Relaxed point defects in Li2Mn3Si3O10 (C2/c)

Each is one defect in a periodic cell, named by the atoms that it adds and removes. Nearby atoms may have rearranged, and its site needn't be the most stable one. Unless it was free, the lattice is the bulk crystal's, which may come from another functional.

One O vacancy (Li12Mn18O59Si18), relaxed in r2SCANh:
107
Lattice="7.9168 7.2493 -0.0039 0 14.4987 0 -0.539 4.8329 10.4284" pbc="T T T"
Mn 3.924 6.059 0.048
Li 6.984 11.14 0.287
Li 7.016 16.004 0.342
Li 6.966 20.814 0.291
O 2.285 2.612 0.425
O 2.272 7.47 0.418
O 2.301 12.316 0.414
Si 5.418 13.632 1.042
O 5.435 7.193 1.119
Si 5.439 8.801 1.089
O 5.42 12.025 1.094
O 5.41 16.854 1.116
Si 5.394 18.462 1.069
O 0.565 4.915 1.476
O 0.541 9.796 1.467
O 0.594 14.703 1.544
O 4.1 4.678 1.742
O 4.127 9.528 1.715
O 4.156 14.376 1.747
O 6.74 14.166 1.887
O 6.695 9.333 2.038
O 6.681 18.995 1.97
Mn 2.262 8.615 2.149
Mn 2.262 3.694 2.203
Mn 2.278 13.481 2.164
Si 7.78 13.086 2.587
Si 7.752 17.909 2.626
Si -0.129 15.527 2.725
Mn 5.336 11.031 3.082
Mn 5.289 15.859 3.098
Mn 5.372 20.689 3.097
O 0.941 6.904 3.262
O 0.9 11.736 3.305
O 3.508 7.094 3.534
O 3.484 11.942 3.514
O 0.868 16.604 3.523
O 3.429 16.771 3.608
O 7.049 12.243 3.751
O 7.049 17.017 3.768
O 7.061 21.837 3.811
O 2.194 9.6 4.129
O 2.182 14.416 4.137
O 2.183 4.762 4.17
Si 2.209 6.373 4.188
Si 2.2 11.209 4.184
Si 2.19 16.027 4.449
Li 0.48 3.985 4.797
O 5.331 9.885 4.821
O 5.324 14.697 4.827
O 5.341 19.527 4.824
Li 0.635 8.727 4.942
Li 0.609 13.556 4.93
Mn 3.671 8.468 5.228
Mn 3.649 13.297 5.238
Mn 3.711 18.138 5.191
Li 6.67 13.068 5.495
Li 6.736 17.847 5.516
Li 6.712 22.697 5.532
O 1.993 7.066 5.634
O 2.015 11.878 5.645
Si 5.128 10.557 6.277
O 5.144 12.164 6.328
Si 5.14 15.382 6.279
O 5.154 16.991 6.317
Si 5.141 20.22 6.274
O 5.143 21.826 6.321
O 0.269 4.698 6.644
O 0.276 9.568 6.677
O 0.281 14.425 6.687
O 3.842 9.82 6.94
O 3.846 19.477 6.919
O 3.866 14.652 6.975
O 6.41 10.013 7.181
O 6.435 14.853 7.169
Mn 2.016 15.633 7.221
O 6.432 19.704 7.175
Mn 1.977 5.901 7.352
Mn 1.991 10.745 7.379
Si 7.499 11.09 7.818
Si 7.505 15.936 7.831
Si 7.509 20.783 7.838
Mn 5.102 13.162 8.326
Mn 5.09 17.987 8.291
Mn 5.089 22.832 8.313
O 0.662 7.609 8.495
O 0.673 12.45 8.48
O 0.668 17.257 8.461
O 3.223 17.063 8.688
O 3.234 21.909 8.736
O 3.248 12.243 8.754
O 6.825 11.971 8.986
O 6.808 16.816 8.986
O 6.812 21.651 9.001
O 1.943 14.59 9.333
O 1.926 19.408 9.326
Si 1.944 8.137 9.404
O 1.929 9.745 9.36
Si 1.952 12.986 9.393
Si 1.946 17.799 9.375
O 5.027 19.133 10.007
O 5.054 23.982 10.047
O 5.134 14.316 10.067
Li 0.375 15.443 10.141
Li 0.385 5.791 10.199
Li 0.369 10.599 10.169
Mn 3.418 15.707 10.413
Mn 3.411 20.544 10.424
